Relaxed structures: amorphous SiO2/HfO2 with an oxide layer of 75% Ti and 25% Sc

Each slab has the added oxide between SiO2 below and HfO2 above. Learned potentials melted, quenched and relaxed it. DFT then relaxed only its middle, for up to 12 steps.

A slab (Hf24O111Sc2Si24Ti6), relaxed in r2SCAN:
167
Lattice="10.5 0 0 0 10.5 0 0 0 29" pbc="T T F"
O 9.397 2.346 5.45
O 0.727 4.237 5.484
O 8.346 4.826 5.457
O 1.41 1.772 5.92
Si 9.644 3.925 5.852
O 10.32 10.194 5.941
O 3.377 3.662 6.128
O 6.551 6.678 6.064
Si 10.37 1.303 6.236
Si 1.814 3.294 6.33
O 2.364 9.515 6.445
Si 7.235 5.285 6.574
O 6.019 4.172 6.719
O 4.699 8.564 6.669
Si 0.819 9.331 6.896
O 4.219 6.012 6.989
Si 4.443 4.417 7.111
Si 5.361 7.169 7.056
O 0.429 7.787 7.224
O 9.6 4.135 7.439
Si 3.451 9.07 7.573
O 9.992 1.498 7.818
O 1.483 3.366 7.928
O 7.773 5.666 8.083
O 2.749 7.837 8.411
O 0.869 9.965 8.396
O 4.112 3.984 8.636
Si 0.24 4.218 8.558
Si 1.226 7.245 8.573
O 5.928 7.349 8.584
O 4.053 10.207 8.576
O 0.948 5.666 8.669
Si 10.428 0.563 9.071
Si 6.895 6.263 9.289
O 6.443 0.035 9.784
O 9.114 10.457 9.804
O 10.01 3.909 9.922
O 6.011 5.109 9.982
O 0.64 7.718 10.042
Si 4.843 10.277 9.971
O 0.866 1.462 10.123
Si 4.53 4.512 10.112
O 8.026 2.257 10.224
Si 7.787 0.662 10.443
O 7.842 6.817 10.443
O 4.123 1.081 10.513
O 3.581 5.643 10.795
Si 9.021 3.261 11.022
O 4.52 9.051 11.014
O 4.547 3.394 11.269
Si 1.142 2.456 11.415
O 1.691 3.999 11.366
Si 0.375 7.376 11.607
O 8.126 4.396 11.697
Si 4.103 1.954 11.834
Si 8.171 6.018 11.839
O 7.702 0.554 12.048
O 10.118 2.558 12.044
Si 2.562 5.241 12.024
O 9.726 6.335 12.069
O 1.669 6.592 12.242
O 2.453 1.804 12.256
O 10.378 8.778 12.28
Si 4.312 8.967 12.627
O 5.154 1.451 12.915
O 7.133 6.485 12.948
O 4.175 7.483 13.31
O 5.688 9.446 13.35
O 3.092 9.836 13.263
O 3.387 4.777 13.371
Ti 6.67 0.436 13.527
Si 9.796 9.35 13.702
Hf 5.435 5.752 13.815
O 0.224 0.172 13.909
Ti 1.954 0.655 14.115
O 8.232 9.605 14.104
O 6.457 4.096 14.176
O 1.55 2.513 14.577
O 10.021 8.135 14.776
O 6.749 1.57 15.083
O 5.987 7.272 15.192
Si 7.127 3.196 15.333
O 8.757 3.246 15.294
O 2.147 7.579 15.354
Hf 4.115 8.109 15.444
O 4.283 2.268 15.525
Hf 3.102 3.812 15.48
Sc 7.922 7.862 15.546
O 1.252 5.013 15.576
O 4.51 5.388 15.568
Ti 0.57 6.821 15.621
O 2.225 0.01 15.734
Hf 0.117 3.217 15.906
O 9.073 6.184 16.029
O 4.904 9.884 15.954
Ti 5.2 1.002 16.575
O 6.559 3.739 16.8
O 1.888 2.723 17.048
O 7.852 9.108 17.149
O 10.186 1.716 17.328
O 4.016 7.313 17.325
Hf 1.678 0.601 17.549
O 3.476 4.491 17.512
O 0.452 7.041 17.473
O 7.047 1.169 17.644
Hf 5.369 5.509 17.553
O 7.145 6.582 17.636
O 10.479 9.84 17.64
O 10.445 4.445 17.655
O 3.787 1.148 17.781
Ti 8.908 5.728 17.89
Ti 8.753 0.159 18.005
Sc 1.807 5.484 18.105
O 2.165 9.425 18.733
Hf 6.959 2.769 18.943
O 8.334 4.313 18.858
O 5.499 9.355 18.942
Hf 3.593 2.896 18.989
O 5.345 4.131 19.017
Hf 7.105 8.217 18.962
Hf 0.298 8.366 19.021
Hf 0.133 2.932 19.061
Hf 3.854 8.326 19.089
O 9.077 6.942 19.338
O 1.679 1.565 19.436
O 8.756 9.515 19.435
O 8.857 1.683 19.468
O 1.826 4.098 19.477
O 5.342 6.804 19.454
O 1.917 6.964 19.511
O 5.313 1.763 19.601
O 0.104 2.791 21.127
O 3.61 2.788 21.124
O 7.11 2.789 21.125
O 0.102 8.043 21.139
O 3.609 8.039 21.137
O 7.11 8.041 21.138
O 0.111 0.263 21.325
O 3.611 0.261 21.322
O 7.112 0.261 21.325
O 0.112 5.516 21.332
O 3.612 5.514 21.328
O 7.113 5.514 21.33
Hf 1.861 1.377 21.608
Hf 5.363 1.376 21.608
Hf 8.861 1.379 21.61
Hf 1.861 6.629 21.622
Hf 5.364 6.628 21.621
Hf 8.861 6.632 21.625
Hf 0.112 4.04 22.714
Hf 3.612 4.039 22.711
Hf 7.113 4.038 22.713
Hf 0.11 9.296 22.72
Hf 3.611 9.294 22.717
Hf 7.111 9.294 22.719
O 1.86 2.746 23.078
O 5.361 2.745 23.08
O 8.86 2.746 23.085
O 1.865 5.186 23.145
O 5.362 5.185 23.143
O 8.863 5.187 23.146
O 1.859 8 23.092
O 5.36 7.999 23.093
O 8.859 8 23.1
O 1.863 10.441 23.139
O 5.36 10.441 23.14
O 8.862 10.443 23.142

A slab (Hf24O111Sc2Si24Ti6), relaxed in r2SCAN:
167
Lattice="10.5 0 0 0 10.5 0 0 0 29" pbc="T T F"
O 6.332 1.3 5.234
O 9.19 0.723 5.255
O 3.861 0.31 5.397
O 1.359 10.039 5.481
O 3.289 8.157 5.661
O 3.444 5.372 5.814
Si 7.74 1.018 6.008
Si 2.856 9.693 6.043
Si 10.483 0.13 6.126
Si 4.929 1.329 6.088
O 4.402 2.863 6.168
Si 3.821 6.833 6.44
O 5.456 6.79 6.457
O 7.414 4.981 6.727
O 1.947 3.514 6.813
Si 3.469 4.04 6.763
O 8.003 7.577 6.823
O 7.447 10.14 6.79
O 0.426 1.409 6.996
O 7.867 2.301 6.995
O 9.841 3.925 6.961
O 9.927 9.384 6.999
Si 6.879 6.454 7.152
Si 0.567 2.962 7.387
Si 8.284 3.799 7.423
Si 8.409 9.022 7.428
O 5.157 0.792 7.621
O 3.045 9.826 7.674
O 3.082 6.84 7.918
O 3.98 4.497 8.268
O 5.314 8.679 8.441
Si 4.472 10.071 8.447
O 6.716 6.516 8.771
O 0.556 2.949 9.005
O 8.104 3.951 9.014
O 8.279 9.181 9.02
Si 3.489 5.847 9.095
Si 5.771 7.568 9.561
O 2.793 1.878 9.889
O 2.166 5.604 9.993
O 4.527 6.651 10.046
O 4.383 10.447 10.035
Si 1.283 2.267 10.231
Si 7.706 3.74 10.563
Si 8.082 8.923 10.621
O 6.565 8.316 10.739
O 7.524 2.168 10.933
O 6.237 4.365 10.929
Si 3.779 1.117 10.969
O 0.609 1.165 11.207
O 1.322 3.521 11.279
O 8.342 10.334 11.323
O 8.927 4.295 11.449
Si 2.191 4.9 11.429
O 4.811 2.211 11.525
O 8.988 7.873 11.489
O 3.702 4.577 11.793
Si 5.104 3.762 11.924
Si 7.978 1.18 12.128
O 2.88 0.589 12.235
O 1.209 5.453 12.572
Si 1.345 0.942 12.713
Hf 10.209 3.603 12.768
O 9.144 1.895 12.995
Si 8.704 7.637 13.096
O 6.863 0.801 13.245
O 5.154 9.345 13.178
O 5.53 3.95 13.458
O 7.976 6.24 13.453
O 2.419 7.618 13.461
O 1.143 2.309 13.61
O 7.802 8.877 13.634
O 0.709 10.324 13.665
Si 6.506 9.833 13.847
O 10.084 7.506 13.984
Ti 1.187 6.603 14.068
Sc 3.653 8.927 14.344
O 10.037 4.654 14.391
Ti 10.384 0.738 15.148
Ti 8.418 5.674 15.181
Ti 5.511 3.751 15.254
O 4.862 7.546 15.322
O 3.604 0.108 15.503
O 4.184 2.547 15.505
O 6.25 9.918 15.516
O 7.305 4.4 15.567
O 1.924 5.606 15.565
O 6.565 2.109 15.831
O 9.351 2.296 15.88
O 7.515 7.088 15.98
O 9.533 10.011 16.032
Sc 0.56 4.039 16.077
O 2.533 8.372 16.174
O 1.205 1.007 16.332
Ti 4.928 1.091 16.346
Ti 6.233 8.191 16.433
O 4.865 4.993 16.567
Hf 3.441 6.64 16.636
Si 7.955 2.145 16.693
O 9.687 5.327 16.71
Hf 2.388 10.151 17.198
O 7.834 0.836 17.666
O 4.988 7.691 17.774
O 4.303 0.155 17.874
O 7.833 3.238 17.95
O 4.935 2.59 18.014
O 0.556 3.508 18.031
O 7.789 8.609 18.038
O 0.745 9.088 18.074
Hf 9.327 9.888 18.083
Hf 5.837 4.426 18.445
O 2.458 6.731 18.436
Hf 9.356 4.666 18.595
O 7.491 5.67 18.788
O 2.224 0.806 19.005
O 9.688 0.916 19.388
O 4.639 5.499 19.454
O 9.966 6.305 19.467
Hf 0.98 7.691 19.507
Hf 4.22 1.567 19.556
Hf 0.907 2.211 19.604
Hf 7.941 7.438 19.65
Hf 7.667 1.809 19.695
Hf 4.329 7.399 19.669
O 6.071 0.764 19.934
O 9.569 8.706 20.042
O 2.702 3.036 20.138
O 6.325 3.374 20.127
O 9.572 3.37 20.157
O 6.138 8.196 20.173
O 2.705 8.571 20.178
O 0.904 2.079 21.772
O 4.4 2.08 21.774
O 7.902 2.079 21.773
O 0.904 7.33 21.776
O 4.401 7.329 21.777
O 7.899 7.331 21.777
O 0.901 4.601 21.965
O 4.402 4.602 21.97
O 7.902 4.602 21.968
O 0.901 9.851 21.968
O 4.404 9.854 21.966
O 7.901 9.851 21.971
Hf 2.651 3.484 22.258
Hf 6.151 3.484 22.258
Hf 9.651 3.483 22.257
Hf 2.652 8.734 22.261
Hf 6.15 8.732 22.263
Hf 9.651 8.733 22.262
Hf 0.902 0.818 23.354
Hf 4.403 0.818 23.355
Hf 7.902 0.817 23.356
Hf 0.902 6.067 23.355
Hf 4.401 6.068 23.359
Hf 7.902 6.067 23.357
O 2.65 2.107 23.73
O 6.152 2.102 23.725
O 9.651 2.103 23.726
O 2.651 7.358 23.733
O 6.148 7.353 23.733
O 9.652 7.354 23.731
O 2.649 4.916 23.784
O 6.152 4.912 23.787
O 9.652 4.914 23.785
O 2.653 10.168 23.783
O 6.151 10.162 23.792
O 9.652 10.164 23.788

A slab (Hf24O111Sc2Si24Ti6), relaxed in r2SCAN:
167
Lattice="10.5 0 0 0 10.5 0 0 0 29" pbc="T T F"
O 3.067 4.83 5.432
O 4.667 7.1 5.5
O 5.625 4.54 5.552
O 2.52 8.545 5.627
O 5.421 1.825 5.813
O 1.335 2.779 5.842
Si 4.436 5.567 5.946
O 4.965 9.688 5.945
O 0.708 10.421 5.885
O 0.04 7.7 5.962
O 9.241 5.176 6.073
Si 4.02 8.399 6.237
O 3.071 0.876 6.333
O 7.597 3.036 6.311
Si 1.106 8.886 6.345
Si 1.522 1.25 6.447
Si 5.995 3.208 6.417
Si 2.011 4.146 6.474
Si 4.64 0.647 6.579
Si 10.241 6.297 6.74
O 1.077 5.396 6.928
Si 8.636 4.002 7.042
O 4.352 5.691 7.567
O 9.753 3.099 7.783
O 2.792 3.655 7.827
O 5.402 3.393 7.941
O 3.855 8.33 7.866
O 1.115 1.322 7.992
O 1.316 8.785 7.971
O 5.012 0.699 8.163
O 7.817 4.798 8.198
O 9.558 6.74 8.159
Si 4.153 4.334 8.426
Si 10.461 2.067 8.801
Si 2.661 8.774 8.889
Si 8.626 5.834 9.128
O 9.561 0.845 9.417
O 2.951 10.326 9.41
Si 4.526 0.347 9.631
O 3.822 4.404 9.967
O 0.65 2.789 10.102
O 7.641 6.728 10.109
O 2.657 7.716 10.103
O 9.44 4.908 10.18
O 5.258 1.539 10.522
O 4.947 9.562 10.545
Si 9.438 0.232 10.918
O 7.854 0.299 11.239
O 7.758 3.032 11.197
O 10.004 9.244 11.247
O 5.77 5.344 11.266
Si 4.304 4.774 11.446
Si 8.797 4.252 11.523
Si 6.981 6.373 11.588
Ti 6.731 1.601 11.704
Si 0.499 2.583 11.705
Si 2.744 7.409 11.693
O 10.286 1.163 11.938
O 3.316 5.927 12.023
Si 4.403 9.876 12.058
O 1.246 7.499 12.237
O 3.414 0.688 12.32
O 4.317 3.399 12.336
O 10.054 3.715 12.375
O 8.048 5.391 12.365
O 3.624 8.534 12.488
O 1.84 2.721 12.566
O 6.466 7.475 12.611
Si 0.081 8.545 12.604
O 5.758 10.474 12.706
Si 3.325 2.214 12.9
O 9.457 7.616 13.3
O 7.053 1.891 13.676
O 0.586 9.593 13.741
Ti 6.258 0.09 14.49
O 3.589 2.262 14.509
Sc 6.515 7.676 14.584
O 7.487 9.423 14.74
Si 9.469 7.002 14.794
O 4.854 9.349 14.869
O 0.039 5.742 14.951
O 8.006 6.494 15.168
Hf 7.292 2.901 15.403
O 9.272 3.374 15.452
O 5.665 4.028 15.487
Ti 0.414 9.747 15.551
Ti 0.332 4.169 15.706
O 2.61 7.282 15.748
O 9.725 0.555 15.834
O 6.041 1.298 15.911
Ti 3.977 3.43 15.877
O 2.319 4.332 15.864
O 10.063 8.108 15.856
O 2.284 10.077 16.107
Ti 3.77 8.582 16.155
O 5.312 7.291 16.267
Hf 2.321 6.06 17.338
O 3.926 2.271 17.376
O 7.676 2.318 17.443
O 0.775 2.159 17.494
O 0.363 4.809 17.48
O 4.18 4.939 17.563
O 4.325 10.137 17.638
O 7.581 4.957 17.686
O 7.696 7.462 17.742
Hf 2.299 0.801 17.828
Hf 9.369 0.966 17.806
O 0.493 10.1 17.772
O 7.609 10.296 17.78
Hf 5.963 0.988 17.914
Hf 6.011 6.273 17.874
Sc 9.345 6.315 18.126
O 3.486 7.592 18.093
O 0.862 7.188 18.226
O 5.83 2.49 19.243
Hf 0.672 3.511 19.156
Hf 4.061 3.646 19.18
Hf 7.657 3.641 19.16
Hf 7.632 8.837 19.2
O 9.405 2.452 19.28
Hf 0.458 8.812 19.285
Hf 4.267 8.947 19.287
O 2.413 2.334 19.417
O 5.847 7.7 19.359
O 2.325 4.941 19.488
O 9.304 7.72 19.604
O 2.373 9.991 19.557
O 9.371 4.948 19.675
O 5.816 4.988 19.652
O 9.354 10.243 19.65
O 5.873 10.26 19.688
O 0.607 3.817 21.322
O 4.104 3.816 21.323
O 7.604 3.817 21.322
O 0.606 9.068 21.32
O 4.104 9.066 21.321
O 7.606 9.067 21.319
O 0.607 1.095 21.515
O 4.107 1.094 21.516
O 7.606 1.093 21.514
O 0.607 6.344 21.515
O 4.106 6.342 21.518
O 7.607 6.343 21.514
Hf 2.355 5.23 21.807
Hf 5.856 5.229 21.806
Hf 9.357 5.23 21.806
Hf 2.356 10.481 21.805
Hf 5.856 10.48 21.804
Hf 9.356 10.481 21.803
Hf 0.607 2.566 22.904
Hf 4.106 2.565 22.906
Hf 7.606 2.565 22.905
Hf 0.607 7.817 22.905
Hf 4.107 7.816 22.906
Hf 7.607 7.816 22.902
O 2.357 1.418 23.329
O 5.856 1.42 23.329
O 9.356 1.418 23.328
O 2.353 3.86 23.282
O 5.856 3.861 23.281
O 9.356 3.859 23.278
O 2.356 6.669 23.331
O 5.858 6.671 23.328
O 9.356 6.669 23.33
O 2.354 9.111 23.279
O 5.857 9.111 23.278
O 9.354 9.11 23.276

A slab (Hf24O111Sc2Si24Ti6), relaxed in r2SCAN:
167
Lattice="10.5 0 0 0 10.5 0 0 0 29" pbc="T T F"
O 4.816 9.271 5.304
O 5.303 1.534 5.43
O 2.946 6.941 5.527
O 7.318 10.379 5.515
O 1.127 8.597 5.618
O 5.71 4.229 5.731
Si 5.718 0.02 5.878
O 1.994 0.681 5.947
O 5.503 6.865 6.012
Si 4.252 7.87 6.02
O 0.053 6.23 6.094
O 7.854 5.862 6.23
Si 1.434 7.113 6.213
O 9.991 10.393 6.221
Si 5.011 2.874 6.312
O 3.381 3.003 6.278
O 0.699 2.908 6.387
Si 1.025 9.971 6.446
Si 8.499 0.38 6.527
O 8.59 2.023 6.505
Si 6.28 5.552 6.518
Si 2.096 2.129 6.703
Si 9.253 5.872 7.062
Si 9.8 2.844 7.234
O 5.594 0.103 7.501
O 3.852 8.416 7.486
O 9.397 4.352 7.601
O 1.685 7.072 7.832
O 5.571 2.79 7.857
O 1.512 9.627 7.976
O 8.112 10.235 7.97
O 6.005 5.307 8.119
O 2.183 1.842 8.308
O 9.069 6.907 8.325
Si 2.499 8.381 8.368
O 10.091 1.973 8.571
Si 6.66 10.375 8.682
Si 5.738 3.947 8.995
O 6.363 8.844 9.281
Si 0.997 2.07 9.382
O 4.282 4.278 9.604
O 6.485 0.889 9.893
Si 8.966 6.752 9.917
O 2.657 8.514 10.047
O 1.073 3.488 10.143
O 6.848 3.475 10.062
O 7.401 6.428 10.182
O 4.797 6.86 10.215
Si 6.261 7.6 10.308
O 1.069 0.872 10.421
O 10.058 5.642 10.378
O 2.298 5.767 10.367
Si 3.897 5.542 10.535
O 9.158 8.211 10.636
Si 0.959 4.947 10.811
Si 6.616 2.105 10.949
O 5.158 2.376 11.649
Si 2.838 8.679 11.708
O 6.58 8.154 11.801
Si 0.815 0.538 11.956
O 7.785 1.752 11.973
O 4.306 5.043 12.007
Si 9.61 8.544 12.149
O 9.896 10.201 12.124
O 4.308 9.171 12.164
O 1.884 9.873 12.295
O 0.133 7.335 12.41
O 1.03 4.796 12.45
Si 4.685 3.597 12.622
O 2.592 7.364 12.7
O 0.642 1.869 12.834
Si 5.661 8.773 12.962
O 3.293 3.139 13.325
Sc 8.202 0.537 13.392
O 5.971 3.91 13.54
O 8.724 8.678 13.512
O 6.342 10.16 13.53
Ti 1.235 6.487 13.604
Ti 1.569 3.295 13.801
O 5.569 7.722 14.191
O 7.45 1.868 14.82
O 1.301 4.747 14.94
O 0.451 7.502 14.912
O 1.775 1.929 15.124
Ti 6.439 3.404 15.2
Ti 9.326 8.303 15.316
Sc 6.108 0.415 15.421
O 4.928 2.166 15.449
O 7.6 4.761 15.684
Hf 6.197 6.612 15.693
O 8.252 9.95 15.699
O 4.968 5.002 15.774
O 8.136 7.187 15.835
O 4.21 10.322 15.815
Ti 3.263 1.557 15.958
O 5.697 8.111 17.093
O 3.012 3.134 17.22
O 10.036 8.629 17.337
O 6.387 3.218 17.353
O 9.867 3.328 17.351
O 6.374 0.326 17.531
Hf 1.068 4.581 17.538
O 2.819 5.724 17.543
O 9.922 5.818 17.465
O 2.655 0.607 17.576
O 2.605 8.636 17.61
O 10.063 0.548 17.661
Hf 4.579 4.539 17.705
Hf 8.178 4.535 17.686
O 6.39 5.764 17.717
Hf 8.341 9.951 17.717
Hf 4.4 9.671 17.766
Ti 1.077 9.741 18.132
O 7.988 8.337 18.894
Hf 6.364 1.914 18.963
Hf 9.902 2.056 18.99
Hf 2.785 7.132 19.024
Hf 6.237 7.243 19.028
Hf 9.799 7.15 18.962
Hf 2.883 2.005 19.054
O 1.185 3.181 19.079
O 4.639 3.082 19.224
O 8.102 3.093 19.184
O 4.525 8.34 19.339
O 4.557 0.554 19.386
O 8.127 0.617 19.43
O 1.058 5.846 19.388
O 4.534 5.823 19.437
O 8.193 5.835 19.449
O 0.964 8.432 19.412
O 1.155 0.584 19.525
O 2.844 1.734 21.116
O 6.34 1.731 21.118
O 9.844 1.73 21.122
O 2.846 6.984 21.124
O 6.342 6.98 21.127
O 9.841 6.98 21.127
O 2.839 4.457 21.319
O 6.34 4.456 21.318
O 9.845 4.453 21.318
O 2.84 9.709 21.322
O 6.343 9.703 21.317
O 9.841 9.704 21.313
Hf 1.09 0.32 21.603
Hf 4.593 0.318 21.604
Hf 8.091 0.319 21.604
Hf 1.091 5.569 21.611
Hf 4.59 5.571 21.612
Hf 8.093 5.57 21.609
Hf 2.841 2.981 22.704
Hf 6.339 2.983 22.702
Hf 9.842 2.984 22.705
Hf 2.841 8.234 22.708
Hf 6.342 8.232 22.709
Hf 9.842 8.236 22.706
O 1.099 1.688 23.077
O 4.593 1.688 23.076
O 8.084 1.691 23.074
O 1.089 4.128 23.137
O 4.587 4.128 23.132
O 8.093 4.13 23.129
O 1.098 6.941 23.08
O 4.592 6.938 23.086
O 8.093 6.94 23.082
O 1.087 9.381 23.131
O 4.593 9.378 23.13
O 8.092 9.382 23.13

A slab (Hf24O111Sc2Si24Ti6), relaxed in r2SCAN:
167
Lattice="10.5 0 0 0 10.5 0 0 0 29" pbc="T T F"
O 3.835 1.949 5.344
O 5.42 7.312 5.343
O 4.566 9.791 5.426
O 7.179 9.641 5.505
O 4.214 4.76 5.591
O 2.009 0.063 5.778
O 0.617 8.298 5.835
O 9.753 10.49 5.836
O 2.869 7.014 5.882
Si 5.799 8.831 5.909
Si 3.579 0.453 5.987
O 0.619 5.64 5.97
Si 4.319 6.324 6.087
O 7.817 1.751 6.194
Si 3.627 3.347 6.19
Si 8.202 0.136 6.316
Si 0.658 9.84 6.332
O 2.006 3.444 6.368
Si 1.352 7.005 6.431
O 9.778 3.491 6.478
Si 0.667 4.243 6.801
Si 8.435 2.931 7.178
O 5.976 8.555 7.502
O 3.978 0.544 7.565
O 4.425 3.103 7.586
O 7.401 4.099 7.701
O 4.625 6.351 7.689
O 0.725 9.852 7.941
O 8.092 10.269 7.911
O 1.272 7.04 8.064
Si 4.677 1.736 8.424
O 0.771 4.534 8.399
O 8.822 2.155 8.545
Si 5.634 7.336 8.515
O 6.238 1.427 8.748
Si 7.788 0.97 8.959
O 6.863 6.361 8.965
Si 7.122 4.763 9.166
Si 1.062 5.922 9.216
Si 1.335 10.099 9.419
O 2.844 9.501 9.502
O 1.209 1.198 9.707
O 3.887 1.947 9.783
O 5.043 8.155 9.773
O 5.815 4.151 9.914
O 8.397 4.396 10.079
O 2.398 6.083 10.083
O 10.379 5.967 10.325
O 7.833 0.319 10.451
Si 3.981 9.083 10.568
O 0.629 9.371 10.693
O 0.336 3.407 10.931
Si 9.727 4.611 10.967
Si 1.017 1.96 11.139
Si 3.984 1.611 11.343
O 4.361 10.48 11.388
Si 5.336 4.266 11.471
Si 2.919 6.313 11.585
O 3.997 5.13 11.685
O 3.474 7.951 11.664
O 6.72 8.58 11.826
Si 7.647 9.927 11.824
O 2.485 1.959 11.889
O 5.035 2.712 11.982
O 0.059 1.043 12.07
Si 0.076 9.913 12.146
O 6.424 5.214 12.21
O 9.096 9.32 12.218
O 9.294 4.741 12.493
Ti 6.555 6.988 12.821
O 2.023 6.41 12.886
O 7.179 0.424 13.029
O 1.003 9.43 13.396
O 8.064 6.739 13.732
Sc 2.549 8.197 13.656
Si 8.83 5.31 13.923
O 5.272 7.231 14.024
O 3.934 9.37 14.561
O 10.182 5.637 14.732
O 9.466 10.475 14.698
Ti 7.723 0.184 14.772
O 7.939 4.256 14.752
Ti 5.157 8.493 15.427
O 6.899 9.149 15.421
O 5.222 1.632 15.457
O 5.091 4.695 15.531
O 1.683 7.908 15.472
O 2.414 1.218 15.589
Hf 6.437 3.276 15.611
O 1.953 4.863 15.782
Hf 0.382 9.571 15.753
O 7.765 1.6 15.943
Ti 0.63 6.378 16.032
Ti 1.926 2.941 16.061
O 9.779 8.018 16.222
Ti 3.998 1.121 16.61
O 4.376 7.235 16.691
Hf 3.727 5.247 16.796
O 3.487 3.097 16.982
O 4.445 9.807 17.155
O 0.911 2.607 17.375
O 9.626 10.311 17.421
O 10.049 5.857 17.466
O 1.618 9.809 17.452
O 6.709 3.442 17.566
O 2.007 6.596 17.683
O 7.289 6.666 17.7
Hf 8.387 8.448 17.77
O 7.124 10.072 17.838
O 9.175 3.134 17.922
Hf 2.988 8.379 17.889
Hf 8.251 1.351 18.014
Hf 8.328 4.881 18.209
O 4.627 1.383 18.514
O 4.585 5.115 18.622
O 9.807 8.231 19.096
Hf 5.612 10.15 19.106
Sc 5.471 3.161 19.196
Hf 0.577 6.416 19.228
Hf 5.813 6.689 19.207
Hf 0.475 10.199 19.168
Hf 0.316 3.04 19.268
O 4.502 8.317 19.251
O 9.637 1.244 19.497
O 6.895 1.43 19.609
O 1.658 4.714 19.643
O 7.037 8.349 19.638
O 1.8 8.36 19.63
O 1.649 1.325 19.671
O 6.916 4.911 19.698
O 9.627 4.915 19.696
O 0.551 3.085 21.306
O 5.797 3.101 21.304
O 0.555 6.588 21.307
O 5.8 6.591 21.305
O 0.548 10.094 21.3
O 5.798 10.089 21.297
O 3.075 3.095 21.504
O 8.325 3.095 21.499
O 3.078 6.592 21.5
O 8.33 6.589 21.494
O 3.075 10.094 21.492
O 8.322 10.09 21.504
Hf 1.96 1.343 21.786
Hf 7.213 1.343 21.786
Hf 1.962 4.843 21.792
Hf 7.209 4.843 21.789
Hf 1.963 8.344 21.784
Hf 7.212 8.338 21.786
Hf 4.546 3.095 22.89
Hf 9.796 3.09 22.888
Hf 4.548 6.593 22.89
Hf 9.796 6.589 22.887
Hf 4.546 10.092 22.881
Hf 9.799 10.09 22.885
O 0.59 1.338 23.26
O 3.399 1.341 23.311
O 5.839 1.345 23.253
O 8.65 1.344 23.313
O 0.589 4.838 23.262
O 3.399 4.846 23.321
O 5.84 4.846 23.264
O 8.648 4.843 23.316
O 0.59 8.345 23.254
O 3.399 8.347 23.311
O 5.84 8.343 23.257
O 8.649 8.336 23.313
